Relaxed crystal structures

Sc2Mo3O12 (Pbcn), relaxed in HSE06:
{"group": "Pbcn", "cell": {"a": 13.442, "b": 9.595, "c": 9.686}, "sites": [["Sc", "8d", 0.1175, 0.2496, 0.0326], ["Mo", "4c", 0, 0.9723, 0.25], ["Mo", "8d", 0.144, 0.3913, 0.3866], ["O", "8d", 0.0303, 0.3188, 0.4361], ["O", "8d", 0.0654, 0.133, 0.8659], ["O", "8d", 0.0841, 0.0783, 0.1606], ["O", "8d", 0.1406, 0.4285, 0.9141], ["O", "8d", 0.1623, 0.3575, 0.2108], ["O", "8d", 0.2398, 0.3175, 0.4851]]}
